Relaxed surfaces of GaSi23 (Pm-3n)

Miller indices refer to the conventional cell with roughly a = 10.2 Å. A slab's termination, or an adsorbate's site, needn't be the most stable one. Unless it was free, the lattice is the bulk crystal's, which may come from another functional.

A (111) slab (4 Ga and 92 Si atoms), relaxed in RPBE with the first 51 atoms held:
96
Lattice="14.5522 0 0 7.2761 12.6025 0 0 0 26.4141" pbc="T T F"
Si 7.276 4.201 9.94
Ga 0 0 10.237
Si 14.552 8.402 10.533
Si 8.128 2.108 10.683
Si 5.038 4.509 10.683
Si 8.662 5.985 10.683
Si 2.667 1.54 11.325
Si 11.885 1.54 11.325
Si 7.276 9.523 11.325
Si 13.7 3.077 11.368
Si 19.59 10.326 11.368
Si 10.367 11.802 11.368
Si 12.733 5.251 11.722
Si 18.19 8.402 11.722
Si 12.733 11.552 11.722
Si 6.424 1.124 12.075
Si 4.609 2.661 12.118
Si 9.943 2.661 12.118
Si 10.367 5.001 12.075
Si 5.038 6.477 12.075
Si 7.276 7.281 12.118
Si 15.404 2.093 12.76
Si 8.662 10.818 12.76
Si 19.59 12.294 12.76
Si 14.552 8.402 12.911
Ga 7.276 4.201 13.207
Si 0 0 13.503
Si 13.7 6.309 13.654
Si 16.791 8.71 13.654
Si 13.166 10.186 13.654
Si 7.276 1.121 14.296
Si 9.515 1.924 14.339
Si 4.185 3.401 14.339
Si 4.609 5.741 14.296
Si 9.943 5.741 14.296
Si 8.128 7.278 14.339
Si 10.914 0 14.692
Si 1.819 3.151 14.692
Si 9.095 9.452 14.692
Si 15.404 5.325 15.046
Si 11.461 9.202 15.046
Si 16.791 10.678 15.046
Si 11.885 6.862 15.089
Si 17.219 6.862 15.089
Si 14.552 11.481 15.089
Si 5.89 2.416 15.731
Si 9.515 3.893 15.731
Si 6.424 6.294 15.731
Si 0 0 15.881
Ga 14.552 8.402 16.177
Si 7.276 4.201 16.474
Ga 14.552 8.402 7.309
Si 0 0 7.479
Si 2.213 0.416 7.904
Si 13.086 1.709 7.904
Si 6.53 10.478 7.904
Si 14.45 5.481 8.113
Si 17.133 9.774 8.113
Si 12.074 9.951 8.113
Si 9.039 0.899 8.87
Si 3.535 4.325 8.87
Si 9.254 7.378 8.87
Si 11.381 0.668 9.149
Si 2.164 2.412 9.149
Si 14.459 3.246 9.058
Si 16.505 5.916 9.116
Si 11.423 7.953 9.116
Si 8.283 9.522 9.149
Si 19.064 10.899 9.058
Si 10.134 11.061 9.058
Si 15.728 11.336 9.116
Si 13.206 6.593 9.819
Si 16.792 8.141 9.819
Si 13.658 10.472 9.819
Si 12.316 0.271 16.597
Si 1.353 1.801 16.597
Si 8.159 10.531 16.597
Si 12.408 6.19 17.334
Si 17.54 7.651 17.334
Si 13.708 11.364 17.334
Si 5.381 0.895 17.433
Si 11.086 4.212 17.433
Si 14.661 5.388 17.36
Si 5.361 7.495 17.433
Si 11.888 9.814 17.36
Si 17.107 10.003 17.36
Si 3.154 0.602 17.466
Si 12.453 2.43 17.466
Si 6.221 9.57 17.466
Si 14.542 3.125 17.938
Si 9.988 11.048 17.938
Si 19.126 11.031 17.938
Si 16.046 6.611 18.842
Si 12.255 8.004 18.842
Si 14.552 8.402 18.839
Si 15.356 10.591 18.842

A (111) slab (4 Ga and 92 Si atoms), relaxed in RPBE with the first 72 atoms held:
96
Lattice="14.5522 0 0 7.2761 12.6025 0 0 0 26.4141" pbc="T T F"
Ga 14.552 8.402 6.059
Si 0 0 6.229
Si 2.213 0.416 6.654
Si 13.086 1.709 6.654
Si 6.53 10.478 6.654
Si 14.45 5.481 6.863
Si 17.133 9.774 6.863
Si 12.074 9.951 6.863
Si 9.039 0.899 7.62
Si 3.535 4.325 7.62
Si 9.254 7.378 7.62
Si 14.459 3.246 7.808
Si 19.064 10.899 7.808
Si 10.134 11.061 7.808
Si 11.381 0.668 7.899
Si 2.164 2.412 7.899
Si 16.505 5.916 7.866
Si 11.423 7.953 7.866
Si 8.283 9.522 7.899
Si 15.728 11.336 7.866
Si 13.206 6.593 8.569
Si 16.792 8.141 8.569
Si 13.658 10.472 8.569
Si 7.276 4.201 8.69
Ga 0 0 8.987
Si 14.552 8.402 9.283
Si 8.128 2.108 9.433
Si 5.038 4.509 9.433
Si 8.662 5.985 9.433
Si 2.667 1.54 10.075
Si 11.885 1.54 10.075
Si 13.7 3.077 10.118
Si 7.276 9.523 10.075
Si 19.59 10.326 10.118
Si 10.367 11.802 10.118
Si 12.733 5.251 10.472
Si 18.19 8.402 10.472
Si 12.733 11.552 10.472
Si 6.424 1.124 10.825
Si 10.367 5.001 10.825
Si 5.038 6.477 10.825
Si 4.609 2.661 10.868
Si 9.943 2.661 10.868
Si 7.276 7.281 10.868
Si 15.404 2.093 11.51
Si 8.662 10.818 11.51
Si 19.59 12.294 11.51
Si 14.552 8.402 11.661
Ga 7.276 4.201 11.957
Si 0 0 12.253
Si 13.7 6.309 12.404
Si 16.791 8.71 12.404
Si 13.166 10.186 12.404
Si 7.276 1.121 13.046
Si 4.609 5.741 13.046
Si 9.943 5.741 13.046
Si 9.515 1.924 13.089
Si 4.185 3.401 13.089
Si 8.128 7.278 13.089
Si 10.914 0 13.442
Si 1.819 3.151 13.442
Si 9.095 9.452 13.442
Si 15.404 5.325 13.796
Si 11.885 6.862 13.839
Si 17.219 6.862 13.839
Si 11.461 9.202 13.796
Si 16.791 10.678 13.796
Si 14.552 11.481 13.839
Si 5.89 2.416 14.481
Si 9.515 3.893 14.481
Si 6.424 6.294 14.481
Si 0 0 14.631
Si 7.276 4.201 14.741
Si 12.316 0.277 15.348
Si 1.358 1.798 15.348
Ga 14.552 8.402 15.274
Si 8.154 10.527 15.348
Si 3.194 0.587 16.149
Si 12.447 2.472 16.149
Si 14.635 5.342 16.1
Si 12.376 6.134 16.073
Si 17.604 7.651 16.073
Si 6.188 9.543 16.149
Si 11.861 9.86 16.1
Si 17.161 10.003 16.1
Si 13.676 11.42 16.073
Si 5.417 0.996 16.31
Si 10.981 4.193 16.31
Si 5.43 7.413 16.31
Si 14.543 3.09 16.733
Si 19.157 11.05 16.733
Si 9.956 11.066 16.733
Si 16.03 6.632 17.516
Si 12.28 8.007 17.516
Si 15.346 10.567 17.516
Si 14.552 8.402 17.813

A (111) slab (4 Ga and 92 Si atoms), relaxed in RPBE with the first 71 atoms held:
96
Lattice="14.5522 0 0 7.2761 12.6025 0 0 0 26.4141" pbc="T T F"
Si 16.046 6.611 6.322
Si 12.255 8.004 6.322
Si 14.552 8.402 6.325
Si 15.356 10.591 6.322
Si 14.542 3.125 7.226
Si 9.988 11.048 7.226
Si 19.126 11.031 7.226
Si 3.154 0.602 7.698
Si 5.381 0.895 7.731
Si 12.453 2.43 7.698
Si 11.086 4.212 7.731
Si 5.361 7.495 7.731
Si 6.221 9.57 7.698
Si 14.661 5.388 7.804
Si 12.408 6.19 7.83
Si 17.54 7.651 7.83
Si 11.888 9.814 7.804
Si 17.107 10.003 7.804
Si 13.708 11.364 7.83
Si 12.316 0.271 8.567
Si 1.353 1.801 8.567
Si 8.159 10.531 8.567
Si 7.276 4.201 8.69
Ga 14.552 8.402 8.987
Si 0 0 9.283
Si 5.89 2.416 9.433
Si 9.515 3.893 9.433
Si 6.424 6.294 9.433
Si 15.404 5.325 10.118
Si 11.885 6.862 10.075
Si 17.219 6.862 10.075
Si 11.461 9.202 10.118
Si 16.791 10.678 10.118
Si 14.552 11.481 10.075
Si 10.914 0 10.472
Si 1.819 3.151 10.472
Si 9.095 9.452 10.472
Si 9.515 1.924 10.825
Si 4.185 3.401 10.825
Si 8.128 7.278 10.825
Si 7.276 1.121 10.868
Si 4.609 5.741 10.868
Si 9.943 5.741 10.868
Si 13.7 6.309 11.51
Si 16.791 8.71 11.51
Si 13.166 10.186 11.51
Si 0 0 11.661
Ga 7.276 4.201 11.957
Si 14.552 8.402 12.253
Si 15.404 2.093 12.404
Si 8.662 10.818 12.404
Si 19.59 12.294 12.404
Si 4.609 2.661 13.046
Si 9.943 2.661 13.046
Si 7.276 7.281 13.046
Si 6.424 1.124 13.089
Si 10.367 5.001 13.089
Si 5.038 6.477 13.089
Si 12.733 5.251 13.442
Si 18.19 8.402 13.442
Si 12.733 11.552 13.442
Si 2.667 1.54 13.839
Si 11.885 1.54 13.839
Si 13.7 3.077 13.796
Si 7.276 9.523 13.839
Si 19.59 10.326 13.796
Si 10.367 11.802 13.796
Si 8.128 2.108 14.481
Si 5.038 4.509 14.481
Si 8.662 5.985 14.481
Si 14.552 8.402 14.631
Si 7.276 4.201 14.705
Si 13.203 6.594 15.348
Si 16.792 8.137 15.348
Si 13.661 10.474 15.348
Ga 0 0 15.386
Si 11.332 0.693 16.009
Si 2.21 2.442 16.009
Si 8.286 9.468 16.009
Si 14.498 3.242 16.081
Si 16.562 5.9 16.065
Si 11.381 7.912 16.065
Si 19.048 10.934 16.081
Si 10.111 11.029 16.081
Si 15.714 11.393 16.065
Si 8.984 0.978 16.399
Si 3.631 4.333 16.399
Si 9.213 7.292 16.399
Si 14.482 5.482 17.036
Si 17.116 9.801 17.036
Si 12.058 9.923 17.036
Si 1.974 0.369 17.092
Si 13.246 1.525 17.092
Si 6.608 10.709 17.092
Ga 14.552 8.402 17.805
Si 0 0 18.296

A (111) slab with N added as an adsorbate (4 Ga, 1 N and 92 Si atoms), relaxed in RPBE with the first 71 atoms held:
97
Lattice="14.5522 0 0 7.2761 12.6025 0 0 0 26.4141" pbc="T T F"
Si 16.046 6.611 6.322
Si 12.255 8.004 6.322
Si 14.552 8.402 6.325
Si 15.356 10.591 6.322
Si 14.542 3.125 7.226
Si 9.988 11.048 7.226
Si 19.126 11.031 7.226
Si 3.154 0.602 7.698
Si 5.381 0.895 7.731
Si 12.453 2.43 7.698
Si 11.086 4.212 7.731
Si 5.361 7.495 7.731
Si 6.221 9.57 7.698
Si 14.661 5.388 7.804
Si 12.408 6.19 7.83
Si 17.54 7.651 7.83
Si 11.888 9.814 7.804
Si 17.107 10.003 7.804
Si 13.708 11.364 7.83
Si 12.316 0.271 8.567
Si 1.353 1.801 8.567
Si 8.159 10.531 8.567
Si 7.276 4.201 8.69
Ga 14.552 8.402 8.987
Si 0 0 9.283
Si 5.89 2.416 9.433
Si 9.515 3.893 9.433
Si 6.424 6.294 9.433
Si 15.404 5.325 10.118
Si 11.885 6.862 10.075
Si 17.219 6.862 10.075
Si 11.461 9.202 10.118
Si 16.791 10.678 10.118
Si 14.552 11.481 10.075
Si 10.914 0 10.472
Si 1.819 3.151 10.472
Si 9.095 9.452 10.472
Si 9.515 1.924 10.825
Si 4.185 3.401 10.825
Si 8.128 7.278 10.825
Si 7.276 1.121 10.868
Si 4.609 5.741 10.868
Si 9.943 5.741 10.868
Si 13.7 6.309 11.51
Si 16.791 8.71 11.51
Si 13.166 10.186 11.51
Si 0 0 11.661
Ga 7.276 4.201 11.957
Si 14.552 8.402 12.253
Si 15.404 2.093 12.404
Si 8.662 10.818 12.404
Si 19.59 12.294 12.404
Si 4.609 2.661 13.046
Si 9.943 2.661 13.046
Si 7.276 7.281 13.046
Si 6.424 1.124 13.089
Si 10.367 5.001 13.089
Si 5.038 6.477 13.089
Si 12.733 5.251 13.442
Si 18.19 8.402 13.442
Si 12.733 11.552 13.442
Si 2.667 1.54 13.839
Si 11.885 1.54 13.839
Si 13.7 3.077 13.796
Si 7.276 9.523 13.839
Si 19.59 10.326 13.796
Si 10.367 11.802 13.796
Si 8.128 2.108 14.481
Si 5.038 4.509 14.481
Si 8.662 5.985 14.481
Si 14.552 8.402 14.631
Si 7.278 4.2 14.693
Si 13.043 6.697 15.293
Si 16.815 8.211 15.345
Ga 14.526 0.06 15.43
Si 13.63 10.462 15.38
Si 11.323 0.7 16.009
Si 2.246 2.374 16.039
Si 14.542 3.101 16.033
Si 8.275 9.425 16.007
Si 11.246 7.993 16.129
Si 19.019 10.938 16.072
Si 10.099 10.987 16.052
Si 15.679 11.396 16.115
Si 8.972 0.982 16.407
Si 3.684 4.282 16.426
Si 16.834 6.099 16.373
Si 9.114 7.222 16.498
Si 14.492 5.419 16.612
Si 6.604 10.735 17.037
Si 1.964 0.314 17.108
Si 17.123 9.828 17.056
Si 12.007 9.97 17.062
Si 13.194 1.546 17.176
N 15.583 6.283 17.645
Si 21.811 12.586 18.319
Ga 15.672 7.877 18.941

A (111) slab with N added as an adsorbate (4 Ga, 1 N and 92 Si atoms), relaxed in RPBE with the first 72 atoms held:
97
Lattice="14.5522 0 0 7.2761 12.6025 0 0 0 26.4141" pbc="T T F"
Ga 14.552 8.402 6.059
Si 0 0 6.229
Si 2.213 0.416 6.654
Si 13.086 1.709 6.654
Si 6.53 10.478 6.654
Si 14.45 5.481 6.863
Si 17.133 9.774 6.863
Si 12.074 9.951 6.863
Si 9.039 0.899 7.62
Si 3.535 4.325 7.62
Si 9.254 7.378 7.62
Si 14.459 3.246 7.808
Si 19.064 10.899 7.808
Si 10.134 11.061 7.808
Si 11.381 0.668 7.899
Si 2.164 2.412 7.899
Si 16.505 5.916 7.866
Si 11.423 7.953 7.866
Si 8.283 9.522 7.899
Si 15.728 11.336 7.866
Si 13.206 6.593 8.569
Si 16.792 8.141 8.569
Si 13.658 10.472 8.569
Si 7.276 4.201 8.69
Ga 0 0 8.987
Si 14.552 8.402 9.283
Si 8.128 2.108 9.433
Si 5.038 4.509 9.433
Si 8.662 5.985 9.433
Si 2.667 1.54 10.075
Si 11.885 1.54 10.075
Si 13.7 3.077 10.118
Si 7.276 9.523 10.075
Si 19.59 10.326 10.118
Si 10.367 11.802 10.118
Si 12.733 5.251 10.472
Si 18.19 8.402 10.472
Si 12.733 11.552 10.472
Si 6.424 1.124 10.825
Si 10.367 5.001 10.825
Si 5.038 6.477 10.825
Si 4.609 2.661 10.868
Si 9.943 2.661 10.868
Si 7.276 7.281 10.868
Si 15.404 2.093 11.51
Si 8.662 10.818 11.51
Si 19.59 12.294 11.51
Si 14.552 8.402 11.661
Ga 7.276 4.201 11.957
Si 0 0 12.253
Si 13.7 6.309 12.404
Si 16.791 8.71 12.404
Si 13.166 10.186 12.404
Si 7.276 1.121 13.046
Si 4.609 5.741 13.046
Si 9.943 5.741 13.046
Si 9.515 1.924 13.089
Si 4.185 3.401 13.089
Si 8.128 7.278 13.089
Si 10.914 0 13.442
Si 1.819 3.151 13.442
Si 9.095 9.452 13.442
Si 15.404 5.325 13.796
Si 11.885 6.862 13.839
Si 17.219 6.862 13.839
Si 11.461 9.202 13.796
Si 16.791 10.678 13.796
Si 14.552 11.481 13.839
Si 5.89 2.416 14.481
Si 9.515 3.893 14.481
Si 6.424 6.294 14.481
Si 0 0 14.631
Si 7.281 4.201 14.721
Ga 14.41 8.055 15.187
Si 12.312 0.495 15.292
Si 8.109 10.476 15.333
Si 1.233 1.892 15.41
Si 5.244 0.755 16.015
Si 17.785 7.689 16.035
Si 12.534 2.71 16.09
Si 14.614 5.213 16.094
Si 12.332 6.066 16.07
Si 11.967 9.801 16.081
Si 17.066 9.987 16.074
Si 13.779 11.343 16.095
Si 10.097 11.168 16.345
Si 3.044 0.806 16.477
Si 10.842 4.198 16.456
Si 5.558 7.162 16.536
Si 6.385 9.31 16.54
Si 18.993 11.233 16.626
Si 14.584 3.051 17.085
Si 15.982 6.768 17.27
Si 12.325 7.973 17.521
N 20.246 10.534 17.457
Si 14.583 8.529 17.746
Si 15.446 10.733 17.711

A (111) slab (4 Ga and 92 Si atoms), relaxed in RPBE with the first 71 atoms held:
96
Lattice="14.5522 0 0 7.2761 12.6025 0 0 0 26.4141" pbc="T T F"
Si 16.046 6.611 6.322
Si 12.255 8.004 6.322
Si 14.552 8.402 6.325
Si 15.356 10.591 6.322
Si 14.542 3.125 7.226
Si 9.988 11.048 7.226
Si 19.126 11.031 7.226
Si 3.154 0.602 7.698
Si 5.381 0.895 7.731
Si 12.453 2.43 7.698
Si 11.086 4.212 7.731
Si 5.361 7.495 7.731
Si 6.221 9.57 7.698
Si 14.661 5.388 7.804
Si 12.408 6.19 7.83
Si 17.54 7.651 7.83
Si 11.888 9.814 7.804
Si 17.107 10.003 7.804
Si 13.708 11.364 7.83
Si 12.316 0.271 8.567
Si 1.353 1.801 8.567
Si 8.159 10.531 8.567
Si 7.276 4.201 8.69
Ga 14.552 8.402 8.987
Si 0 0 9.283
Si 5.89 2.416 9.433
Si 9.515 3.893 9.433
Si 6.424 6.294 9.433
Si 15.404 5.325 10.118
Si 11.885 6.862 10.075
Si 17.219 6.862 10.075
Si 11.461 9.202 10.118
Si 16.791 10.678 10.118
Si 14.552 11.481 10.075
Si 10.914 0 10.472
Si 1.819 3.151 10.472
Si 9.095 9.452 10.472
Si 9.515 1.924 10.825
Si 4.185 3.401 10.825
Si 8.128 7.278 10.825
Si 7.276 1.121 10.868
Si 4.609 5.741 10.868
Si 9.943 5.741 10.868
Si 13.7 6.309 11.51
Si 16.791 8.71 11.51
Si 13.166 10.186 11.51
Si 0 0 11.661
Ga 7.276 4.201 11.957
Si 14.552 8.402 12.253
Si 15.404 2.093 12.404
Si 8.662 10.818 12.404
Si 19.59 12.294 12.404
Si 4.609 2.661 13.046
Si 9.943 2.661 13.046
Si 7.276 7.281 13.046
Si 6.424 1.124 13.089
Si 10.367 5.001 13.089
Si 5.038 6.477 13.089
Si 12.733 5.251 13.442
Si 18.19 8.402 13.442
Si 12.733 11.552 13.442
Si 2.667 1.54 13.839
Si 11.885 1.54 13.839
Si 13.7 3.077 13.796
Si 7.276 9.523 13.839
Si 19.59 10.326 13.796
Si 10.367 11.802 13.796
Si 8.128 2.108 14.481
Si 5.038 4.509 14.481
Si 8.662 5.985 14.481
Si 14.552 8.402 14.631
Si 7.277 4.201 14.697
Si 16.78 8.109 15.323
Ga 0.039 0.061 15.368
Si 13.209 6.59 15.371
Si 13.624 10.449 15.372
Si 11.344 0.708 16.012
Si 2.222 2.404 16.017
Si 8.283 9.429 16.005
Si 10.104 10.988 16.046
Si 14.522 3.254 16.055
Si 11.354 7.893 16.086
Si 19.087 10.967 16.054
Si 15.639 11.427 16.105
Si 16.555 5.875 16.174
Si 8.995 0.986 16.398
Si 3.666 4.291 16.427
Si 9.176 7.236 16.462
Si 17.164 9.867 16.915
Si 11.987 9.917 17.005
Si 2.015 0.338 17.105
Si 13.253 1.552 17.088
Si 14.428 5.427 17.071
Si 6.639 10.722 17.079
Ga 17.19 7.588 18.234
Si 0.014 0.018 18.274

A (111) slab with H added as an adsorbate (4 Ga, 1 H and 92 Si atoms), relaxed in RPBE with the first 72 atoms held:
97
Lattice="14.5522 0 0 7.2761 12.6025 0 0 0 26.4141" pbc="T T F"
Ga 14.552 8.402 6.059
Si 0 0 6.229
Si 2.213 0.416 6.654
Si 13.086 1.709 6.654
Si 6.53 10.478 6.654
Si 14.45 5.481 6.863
Si 17.133 9.774 6.863
Si 12.074 9.951 6.863
Si 9.039 0.899 7.62
Si 3.535 4.325 7.62
Si 9.254 7.378 7.62
Si 14.459 3.246 7.808
Si 19.064 10.899 7.808
Si 10.134 11.061 7.808
Si 11.381 0.668 7.899
Si 2.164 2.412 7.899
Si 16.505 5.916 7.866
Si 11.423 7.953 7.866
Si 8.283 9.522 7.899
Si 15.728 11.336 7.866
Si 13.206 6.593 8.569
Si 16.792 8.141 8.569
Si 13.658 10.472 8.569
Si 7.276 4.201 8.69
Ga 0 0 8.987
Si 14.552 8.402 9.283
Si 8.128 2.108 9.433
Si 5.038 4.509 9.433
Si 8.662 5.985 9.433
Si 2.667 1.54 10.075
Si 11.885 1.54 10.075
Si 13.7 3.077 10.118
Si 7.276 9.523 10.075
Si 19.59 10.326 10.118
Si 10.367 11.802 10.118
Si 12.733 5.251 10.472
Si 18.19 8.402 10.472
Si 12.733 11.552 10.472
Si 6.424 1.124 10.825
Si 10.367 5.001 10.825
Si 5.038 6.477 10.825
Si 4.609 2.661 10.868
Si 9.943 2.661 10.868
Si 7.276 7.281 10.868
Si 15.404 2.093 11.51
Si 8.662 10.818 11.51
Si 19.59 12.294 11.51
Si 14.552 8.402 11.661
Ga 7.276 4.201 11.957
Si 0 0 12.253
Si 13.7 6.309 12.404
Si 16.791 8.71 12.404
Si 13.166 10.186 12.404
Si 7.276 1.121 13.046
Si 4.609 5.741 13.046
Si 9.943 5.741 13.046
Si 9.515 1.924 13.089
Si 4.185 3.401 13.089
Si 8.128 7.278 13.089
Si 10.914 0 13.442
Si 1.819 3.151 13.442
Si 9.095 9.452 13.442
Si 15.404 5.325 13.796
Si 11.885 6.862 13.839
Si 17.219 6.862 13.839
Si 11.461 9.202 13.796
Si 16.791 10.678 13.796
Si 14.552 11.481 13.839
Si 5.89 2.416 14.481
Si 9.515 3.893 14.481
Si 6.424 6.294 14.481
Si 0 0 14.631
Si 7.276 4.202 14.793
Ga 14.898 8.503 15.211
Si 1.386 1.771 15.327
Si 8.102 10.492 15.345
Si 12.301 0.13 15.399
Si 11.275 4.168 16.02
Si 13.622 11.381 16.047
Si 14.652 5.457 16.089
Si 12.416 6.255 16.091
Si 17.672 7.645 16.071
Si 6.06 9.553 16.088
Si 11.816 9.806 16.127
Si 17.268 10.037 16.105
Si 5.295 0.9 16.17
Si 3.112 0.574 16.34
Si 14.377 3.162 16.374
Si 5.492 7.368 16.385
Si 12.324 2.232 16.475
Si 9.869 10.951 16.858
Si 19.184 11.083 17.031
Si 15.321 10.478 17.411
Si 16.064 6.66 17.542
Si 12.137 7.998 17.684
Si 14.459 8.354 17.741
H 9.501 10.702 18.294

A (111) slab with H added as an adsorbate (4 Ga, 1 H and 92 Si atoms), relaxed in RPBE with the first 72 atoms held:
97
Lattice="14.5522 0 0 7.2761 12.6025 0 0 0 26.4141" pbc="T T F"
Ga 14.552 8.402 6.059
Si 0 0 6.229
Si 2.213 0.416 6.654
Si 13.086 1.709 6.654
Si 6.53 10.478 6.654
Si 14.45 5.481 6.863
Si 17.133 9.774 6.863
Si 12.074 9.951 6.863
Si 9.039 0.899 7.62
Si 3.535 4.325 7.62
Si 9.254 7.378 7.62
Si 14.459 3.246 7.808
Si 19.064 10.899 7.808
Si 10.134 11.061 7.808
Si 11.381 0.668 7.899
Si 2.164 2.412 7.899
Si 16.505 5.916 7.866
Si 11.423 7.953 7.866
Si 8.283 9.522 7.899
Si 15.728 11.336 7.866
Si 13.206 6.593 8.569
Si 16.792 8.141 8.569
Si 13.658 10.472 8.569
Si 7.276 4.201 8.69
Ga 0 0 8.987
Si 14.552 8.402 9.283
Si 8.128 2.108 9.433
Si 5.038 4.509 9.433
Si 8.662 5.985 9.433
Si 2.667 1.54 10.075
Si 11.885 1.54 10.075
Si 13.7 3.077 10.118
Si 7.276 9.523 10.075
Si 19.59 10.326 10.118
Si 10.367 11.802 10.118
Si 12.733 5.251 10.472
Si 18.19 8.402 10.472
Si 12.733 11.552 10.472
Si 6.424 1.124 10.825
Si 10.367 5.001 10.825
Si 5.038 6.477 10.825
Si 4.609 2.661 10.868
Si 9.943 2.661 10.868
Si 7.276 7.281 10.868
Si 15.404 2.093 11.51
Si 8.662 10.818 11.51
Si 19.59 12.294 11.51
Si 14.552 8.402 11.661
Ga 7.276 4.201 11.957
Si 0 0 12.253
Si 13.7 6.309 12.404
Si 16.791 8.71 12.404
Si 13.166 10.186 12.404
Si 7.276 1.121 13.046
Si 4.609 5.741 13.046
Si 9.943 5.741 13.046
Si 9.515 1.924 13.089
Si 4.185 3.401 13.089
Si 8.128 7.278 13.089
Si 10.914 0 13.442
Si 1.819 3.151 13.442
Si 9.095 9.452 13.442
Si 15.404 5.325 13.796
Si 11.885 6.862 13.839
Si 17.219 6.862 13.839
Si 11.461 9.202 13.796
Si 16.791 10.678 13.796
Si 14.552 11.481 13.839
Si 5.89 2.416 14.481
Si 9.515 3.893 14.481
Si 6.424 6.294 14.481
Si 0 0 14.631
Si 7.276 4.197 14.742
Ga 14.279 8.788 15.223
Si 12.329 0.391 15.317
Si 1.355 1.801 15.366
Si 8.298 10.595 15.392
Si 12.34 5.976 16.024
Si 3.185 0.467 16.083
Si 12.544 2.608 16.141
Si 14.606 5.174 16.09
Si 5.393 7.606 16.124
Si 17.585 7.648 16.057
Si 11.708 9.976 16.082
Si 17.049 9.961 16.089
Si 13.616 11.498 16.061
Si 6.362 9.621 16.283
Si 5.366 1.067 16.364
Si 10.863 4.131 16.448
Si 19.124 10.995 16.417
Si 14.648 2.983 17.008
Si 9.861 11.074 17.102
Si 12.373 8.007 17.232
Si 15.973 6.595 17.455
Si 15.287 10.61 17.531
Si 14.526 8.428 17.846
H 16.548 5.93 18.672

A (111) slab (4 Ga and 92 Si atoms), relaxed in RPBE with the first 72 atoms held:
96
Lattice="14.5522 0 0 7.2761 12.6025 0 0 0 26.4141" pbc="T T F"
Ga 14.552 8.402 6.059
Si 0 0 6.229
Si 2.213 0.416 6.654
Si 13.086 1.709 6.654
Si 6.53 10.478 6.654
Si 14.45 5.481 6.863
Si 17.133 9.774 6.863
Si 12.074 9.951 6.863
Si 9.039 0.899 7.62
Si 3.535 4.325 7.62
Si 9.254 7.378 7.62
Si 14.459 3.246 7.808
Si 19.064 10.899 7.808
Si 10.134 11.061 7.808
Si 11.381 0.668 7.899
Si 2.164 2.412 7.899
Si 16.505 5.916 7.866
Si 11.423 7.953 7.866
Si 8.283 9.522 7.899
Si 15.728 11.336 7.866
Si 13.206 6.593 8.569
Si 16.792 8.141 8.569
Si 13.658 10.472 8.569
Si 7.276 4.201 8.69
Ga 0 0 8.987
Si 14.552 8.402 9.283
Si 8.128 2.108 9.433
Si 5.038 4.509 9.433
Si 8.662 5.985 9.433
Si 2.667 1.54 10.075
Si 11.885 1.54 10.075
Si 13.7 3.077 10.118
Si 7.276 9.523 10.075
Si 19.59 10.326 10.118
Si 10.367 11.802 10.118
Si 12.733 5.251 10.472
Si 18.19 8.402 10.472
Si 12.733 11.552 10.472
Si 6.424 1.124 10.825
Si 10.367 5.001 10.825
Si 5.038 6.477 10.825
Si 4.609 2.661 10.868
Si 9.943 2.661 10.868
Si 7.276 7.281 10.868
Si 15.404 2.093 11.51
Si 8.662 10.818 11.51
Si 19.59 12.294 11.51
Si 14.552 8.402 11.661
Ga 7.276 4.201 11.957
Si 0 0 12.253
Si 13.7 6.309 12.404
Si 16.791 8.71 12.404
Si 13.166 10.186 12.404
Si 7.276 1.121 13.046
Si 4.609 5.741 13.046
Si 9.943 5.741 13.046
Si 9.515 1.924 13.089
Si 4.185 3.401 13.089
Si 8.128 7.278 13.089
Si 10.914 0 13.442
Si 1.819 3.151 13.442
Si 9.095 9.452 13.442
Si 15.404 5.325 13.796
Si 11.885 6.862 13.839
Si 17.219 6.862 13.839
Si 11.461 9.202 13.796
Si 16.791 10.678 13.796
Si 14.552 11.481 13.839
Si 5.89 2.416 14.481
Si 9.515 3.893 14.481
Si 6.424 6.294 14.481
Si 0 0 14.631
Si 7.279 4.203 14.822
Ga 15.036 8.512 15.206
Si 1.364 1.784 15.343
Si 8.051 10.481 15.323
Si 12.297 0.119 15.404
Si 5.206 0.763 16.017
Si 11.263 4.176 16.025
Si 14.638 5.466 16.09
Si 12.403 6.267 16.101
Si 17.702 7.648 16.07
Si 6.008 9.544 16.135
Si 11.93 9.746 16.119
Si 17.285 10.06 16.115
Si 13.708 11.33 16.072
Si 14.361 3.176 16.386
Si 5.52 7.335 16.434
Si 10.051 11.119 16.366
Si 12.317 2.238 16.456
Si 3.035 0.761 16.666
Si 19.18 11.121 17.097
Si 16.05 6.693 17.524
Si 15.387 10.518 17.524
Si 12.106 7.989 17.744
Si 14.447 8.387 17.706

A (100) slab (2 Ga and 46 Si atoms), relaxed in r2SCAN with the first 19 atoms held:
48
Lattice="10.1903 0 0 0 10.1903 0 0 0 24.1303" pbc="T T F"
Si 1.868 1.868 10.197
Si 8.322 1.868 10.197
Si 1.868 8.322 10.197
Si 8.322 8.322 10.197
Si 0 3.14 10.872
Si 0 7.051 10.872
Ga 0 0 12.065
Si 3.14 1.193 12.065
Si 7.051 1.193 12.065
Si 5.095 2.548 12.065
Si 5.095 7.643 12.065
Si 3.14 8.997 12.065
Si 7.051 8.997 12.065
Si 0 3.14 13.258
Si 0 7.051 13.258
Si 1.868 1.868 13.933
Si 8.322 1.868 13.933
Si 1.868 8.322 13.933
Si 8.322 8.322 13.933
Ga 5.095 5.095 7.256
Si 3.269 3.147 8.778
Si 6.921 3.147 8.778
Si 3.269 7.043 8.778
Si 6.921 7.043 8.778
Si 2.184 5.095 8.967
Si 8.006 5.095 8.967
Si 1.091 0 9.212
Si 9.099 0 9.212
Si 0 5.095 9.662
Si 5.095 3.87 10.085
Si 5.095 6.32 10.085
Si 5.095 3.909 14.01
Si 5.095 6.281 14.01
Si 0 5.095 14.571
Si 1.187 0 15.244
Si 9.003 0 15.244
Si 3.25 3.191 15.268
Si 6.94 3.191 15.268
Si 3.25 6.999 15.268
Si 6.94 6.999 15.268
Si 2.005 5.095 15.818
Si 8.185 5.095 15.818
Si 3.945 1.383 16.647
Si 6.245 1.383 16.647
Si 3.945 8.807 16.647
Si 6.245 8.807 16.647
Si 2.259 0 17.444
Si 7.931 0 17.444
